Relaxed structures: Cu(111) on BaWO4(001) (scheelite structure)

The metal film is strained to fit the substrate, and the learned potential PET-MAD placed it. DFT then relaxed the substrate's upper half and the film's two nearest planes, with the rest of the film rigid.

The substrate's slab alone (16 Ba, 64 O and 16 W atoms), relaxed in r2SCAN+rVV10:
96
Lattice="11.2295 0 0 0 11.2295 0 0 0 30.7278" pbc="T T F"
O 4.816 1.609 5.5
O 10.431 1.609 5.5
O 0.796 4.017 5.501
O 6.411 4.017 5.501
O 4.816 7.224 5.5
O 10.431 7.224 5.5
O 0.796 9.631 5.501
O 6.411 9.631 5.501
Ba 2.811 0 6.405
Ba 8.426 0 6.405
Ba 2.811 5.615 6.405
Ba 8.426 5.615 6.405
W 0.002 2.81 6.517
W 5.617 2.81 6.517
W 0.002 8.425 6.517
W 5.617 8.425 6.517
O 1.304 1.982 7.453
O 6.919 1.982 7.453
O 4.321 3.636 7.463
O 9.935 3.636 7.463
O 1.304 7.596 7.453
O 6.919 7.596 7.453
O 4.321 9.251 7.463
O 9.935 9.251 7.463
O 4.326 0.741 8.534
O 9.941 0.741 8.534
O 1.295 4.875 8.536
O 6.91 4.875 8.536
O 4.326 6.356 8.534
O 9.941 6.356 8.534
O 1.295 10.49 8.536
O 6.91 10.49 8.536
W 0.001 -0.001 9.524
W 5.616 -0.001 9.524
Ba 2.808 2.807 9.549
Ba 8.423 2.807 9.549
W 0.001 5.614 9.524
W 5.616 5.614 9.524
Ba 2.808 8.421 9.549
Ba 8.423 8.421 9.549
O 0.719 1.291 10.527
O 6.333 1.291 10.527
O 4.896 4.324 10.527
O 10.511 4.324 10.527
O 0.719 6.906 10.527
O 6.333 6.906 10.527
O 4.896 9.938 10.527
O 10.511 9.938 10.527
O 3.524 1.269 11.713
O 9.139 1.269 11.713
O 2.091 4.349 11.711
O 7.706 4.349 11.711
O 3.524 6.884 11.713
O 9.139 6.884 11.713
O 2.091 9.963 11.711
O 7.706 9.963 11.711
W 2.808 0.001 12.736
W 8.423 0.001 12.736
Ba 0.001 2.808 12.667
Ba 5.616 2.808 12.667
W 2.808 5.615 12.736
W 8.423 5.615 12.736
Ba 0.001 8.423 12.667
Ba 5.616 8.423 12.667
O 1.513 0.76 13.712
O 7.127 0.76 13.712
O 4.108 4.859 13.71
O 9.722 4.859 13.71
O 1.513 6.375 13.712
O 7.127 6.375 13.712
O 4.108 10.473 13.71
O 9.722 10.473 13.71
O 1.518 3.65 14.749
O 7.133 3.65 14.749
O 1.518 9.265 14.749
O 7.133 9.265 14.749
O 4.106 1.972 14.759
O 9.72 1.972 14.759
O 4.106 7.587 14.759
O 9.72 7.587 14.759
W 2.809 2.813 15.693
W 8.424 2.813 15.693
W 2.809 8.428 15.693
W 8.424 8.428 15.693
Ba 0.003 0.002 15.827
Ba 5.618 0.002 15.827
Ba 0.003 5.617 15.827
Ba 5.618 5.617 15.827
O 2.002 1.622 16.715
O 7.617 1.622 16.715
O 3.608 4.01 16.714
O 9.223 4.01 16.714
O 2.002 7.237 16.715
O 7.617 7.237 16.715
O 3.608 9.625 16.714
O 9.223 9.625 16.714

The strained film alone (92 Cu atoms), relaxed in r2SCAN+rVV10:
92
Lattice="11.2295 0 0 0 11.2295 0 0 0 30.7278" pbc="T T F"
Cu 0.358 0.011 18.99
Cu 4.752 0.499 18.99
Cu 9.146 0.988 18.99
Cu 2.311 1.476 18.99
Cu 6.705 1.964 18.99
Cu 11.099 2.452 18.99
Cu 4.264 2.941 18.99
Cu 8.658 3.429 18.99
Cu 1.823 3.917 18.99
Cu 6.217 4.405 18.99
Cu 10.611 4.894 18.99
Cu 3.776 5.382 18.99
Cu 8.17 5.87 18.99
Cu 1.334 6.358 18.99
Cu 5.729 6.847 18.99
Cu 10.123 7.335 18.99
Cu 3.287 7.823 18.99
Cu 7.682 8.311 18.99
Cu 0.846 8.8 18.99
Cu 5.24 9.288 18.99
Cu 9.635 9.776 18.99
Cu 2.799 10.264 18.99
Cu 7.193 10.752 18.99
Cu 1.801 0.05 21.025
Cu 6.195 0.539 21.025
Cu 10.59 1.027 21.025
Cu 3.754 1.515 21.025
Cu 8.148 2.003 21.025
Cu 1.313 2.492 21.025
Cu 5.707 2.98 21.025
Cu 10.101 3.468 21.025
Cu 3.266 3.956 21.025
Cu 7.66 4.445 21.025
Cu 0.825 4.933 21.025
Cu 5.219 5.421 21.025
Cu 9.613 5.909 21.025
Cu 2.778 6.398 21.025
Cu 7.172 6.886 21.025
Cu 0.336 7.374 21.025
Cu 4.731 7.862 21.025
Cu 9.125 8.351 21.025
Cu 2.289 8.839 21.025
Cu 6.684 9.327 21.025
Cu 11.078 9.815 21.025
Cu 4.242 10.303 21.025
Cu 8.637 10.792 21.025
Cu 3.247 0.1 23.071
Cu 7.641 0.588 23.071
Cu 0.806 1.077 23.071
Cu 5.2 1.565 23.071
Cu 9.594 2.053 23.071
Cu 2.759 2.541 23.071
Cu 7.153 3.03 23.071
Cu 0.317 3.518 23.071
Cu 4.712 4.006 23.071
Cu 9.106 4.494 23.071
Cu 2.27 4.982 23.071
Cu 6.665 5.471 23.071
Cu 11.059 5.959 23.071
Cu 4.223 6.447 23.071
Cu 8.617 6.936 23.071
Cu 1.782 7.424 23.071
Cu 6.176 7.912 23.071
Cu 10.57 8.4 23.071
Cu 3.735 8.889 23.071
Cu 8.129 9.377 23.071
Cu 1.294 9.865 23.071
Cu 5.688 10.353 23.071
Cu 10.082 10.841 23.071
Cu 4.712 0.263 25.127
Cu 9.106 0.751 25.127
Cu 2.27 1.239 25.127
Cu 6.665 1.728 25.127
Cu 11.059 2.216 25.127
Cu 4.223 2.704 25.127
Cu 8.617 3.192 25.127
Cu 1.782 3.68 25.127
Cu 6.176 4.169 25.127
Cu 10.57 4.657 25.127
Cu 3.735 5.145 25.127
Cu 8.129 5.633 25.127
Cu 1.294 6.122 25.127
Cu 5.688 6.61 25.127
Cu 10.082 7.098 25.127
Cu 3.247 7.586 25.127
Cu 7.641 8.075 25.127
Cu 0.806 8.563 25.127
Cu 5.2 9.051 25.127
Cu 9.594 9.539 25.127
Cu 2.759 10.028 25.127
Cu 7.153 10.516 25.127
Cu 0.317 11.004 25.127
